Relaxed structures: I4/mmm Na4OI2(001) on Imm2 SrSi6N8(100)

2 cells of Na4OI2(001) on 1 of SrSi6N8(100), with [010] along [001]; the film is strained by +4.5% and +0.7% in the plane and −1.3% along its normal. The learned potential PET-MAD placed the film on the substrate, for up to three pairs of terminations. DFT then relaxed up to 6 Å on each side of the interface, with the rest of the substrate held and the rest of the film rigid, and the same atoms of each slab alone.

The interface (12 I, 40 N, 24 Na, 6 O, 30 Si and 5 Sr atoms), relaxed in r2SCAN+rVV10:
117
Lattice="4.8067 0 0 0 9.2684 0 0 0 56" pbc="T T F"
N 0.351 4.637 7.248
Si 4.588 3.321 8.041
Si 4.583 5.946 8.047
N 3.149 2.546 8.067
N 3.149 6.727 8.067
Si 2.374 3.364 9.343
Si 2.373 5.908 9.343
N 0.699 2.849 9.429
N 0.699 6.42 9.433
Sr 4.745 9.264 9.706
N 3.056 2.812 10.887
N 3.057 6.452 10.889
Si 4.763 3.138 11.035
Si 4.765 6.125 11.037
N 2.616 9.266 11.067
N 0.305 4.631 11.691
Si 2.351 1.507 11.783
Si 2.351 7.758 11.783
N 0.641 1.814 11.939
N 0.641 7.451 11.942
Si 4.715 1.177 13.377
N 3.054 1.702 13.377
Sr 2.403 4.634 13.377
N 3.054 7.567 13.377
Si 4.715 8.091 13.377
N 0.646 1.829 14.808
N 0.646 7.439 14.808
Si 2.349 1.487 14.977
N 0.268 4.634 15.015
Si 2.349 7.781 14.977
N 2.671 0 15.671
Si 4.753 3.147 15.709
Si 4.753 6.121 15.709
N 3.05 2.805 15.877
N 3.05 6.463 15.877
Sr 0 0 17.309
N 0.65 2.933 17.309
Si 2.312 3.457 17.309
Si 2.312 5.812 17.309
N 0.65 6.336 17.309
N 3.05 2.805 18.74
N 3.05 6.463 18.74
N 2.671 0 18.946
Si 4.753 3.147 18.909
Si 4.753 6.121 18.909
Si 2.349 1.487 19.64
N 0.268 4.634 19.603
Si 2.349 7.781 19.64
N 0.646 1.829 19.809
N 0.646 7.439 19.809
Si 4.715 1.177 21.24
N 3.054 1.702 21.24
Sr 2.403 4.634 21.24
N 3.054 7.567 21.24
Si 4.715 8.091 21.24
N 0.64 1.831 22.659
N 0.643 7.478 22.695
Si 2.353 1.531 22.838
N 0.305 4.669 22.922
Si 2.361 7.778 22.852
N 2.637 0.025 23.56
Si 4.752 3.166 23.565
Si 4.763 6.15 23.621
N 3.043 2.865 23.684
N 3.059 6.488 23.763
Sr 0.076 0.027 24.865
N 0.68 2.833 25.127
Si 2.329 3.438 25.212
N 0.681 6.436 25.224
Si 2.344 5.865 25.272
N 3.067 2.679 26.517
Si 4.64 3.15 26.61
N 3.093 6.554 26.628
Si 4.647 5.987 26.7
N 0.316 4.54 27.362
I 0.651 1.462 28.427
Na 2.597 4.465 28.443
Na 3.014 8.834 28.752
I 0.63 7.067 29.008
Na 0.411 4.35 30.703
O 2.829 4.352 30.841
Na 2.88 2.071 30.865
Na 2.929 6.669 31.019
O 2.885 9.045 31.001
Na 0.474 9.105 31.165
Na 2.857 4.39 33.185
Na 2.857 9.024 33.185
I 0.454 2.073 33.311
I 0.454 6.707 33.311
I 2.857 4.39 36.371
I 2.857 9.024 36.371
Na 0.454 2.072 36.497
Na 0.454 6.707 36.497
O 0.454 2.073 38.729
Na 2.857 2.073 38.729
Na 0.454 4.39 38.729
O 0.454 6.707 38.729
Na 2.857 6.707 38.729
Na 0.454 9.024 38.729
Na 0.454 2.072 40.961
Na 0.454 6.707 40.961
I 2.857 4.39 41.086
I 2.857 9.024 41.086
I 0.453 2.073 44.147
I 0.453 6.707 44.147
Na 2.857 4.39 44.272
Na 2.857 9.024 44.272
Na 2.851 2.075 46.495
Na 0.463 4.394 46.502
O 2.859 4.393 46.497
Na 2.851 6.709 46.495
Na 0.463 9.028 46.502
O 2.859 9.027 46.497
Na 2.859 4.388 48.71
Na 2.859 9.022 48.71
I 0.451 2.073 48.874
I 0.451 6.707 48.874

The strained slab of I4/mmm Na4OI2(001) alone (12 I, 24 Na and 6 O atoms), relaxed in r2SCAN+rVV10:
42
Lattice="4.8067 0 0 0 9.2684 0 0 0 33.6" pbc="T T F"
I 0.438 2.063 6.655
I 0.438 6.697 6.655
Na 2.844 4.379 6.816
Na 2.844 9.013 6.816
Na 2.843 2.064 9.033
Na 0.442 4.38 9.029
O 2.845 4.382 9.031
Na 2.843 6.699 9.033
Na 0.442 9.014 9.029
O 2.845 9.016 9.031
Na 2.843 4.379 11.257
Na 2.843 9.014 11.257
I 0.44 2.062 11.382
I 0.44 6.697 11.382
I 2.843 4.38 14.443
I 2.843 9.014 14.443
Na 0.44 2.062 14.568
Na 0.44 6.696 14.568
O 0.441 2.062 16.8
Na 2.844 2.063 16.8
Na 0.44 4.38 16.8
O 0.441 6.697 16.8
Na 2.844 6.697 16.8
Na 0.44 9.014 16.8
Na 0.44 2.062 19.032
Na 0.44 6.696 19.032
I 2.843 4.38 19.158
I 2.843 9.014 19.158
I 0.44 2.063 22.218
I 0.44 6.697 22.218
Na 2.843 4.379 22.344
Na 2.843 9.014 22.344
Na 2.838 2.065 24.566
Na 0.449 4.384 24.573
O 2.845 4.383 24.568
Na 2.838 6.699 24.566
Na 0.449 9.018 24.573
O 2.845 9.017 24.568
Na 2.846 4.378 26.781
Na 2.846 9.012 26.781
I 0.437 2.062 26.945
I 0.437 6.697 26.945
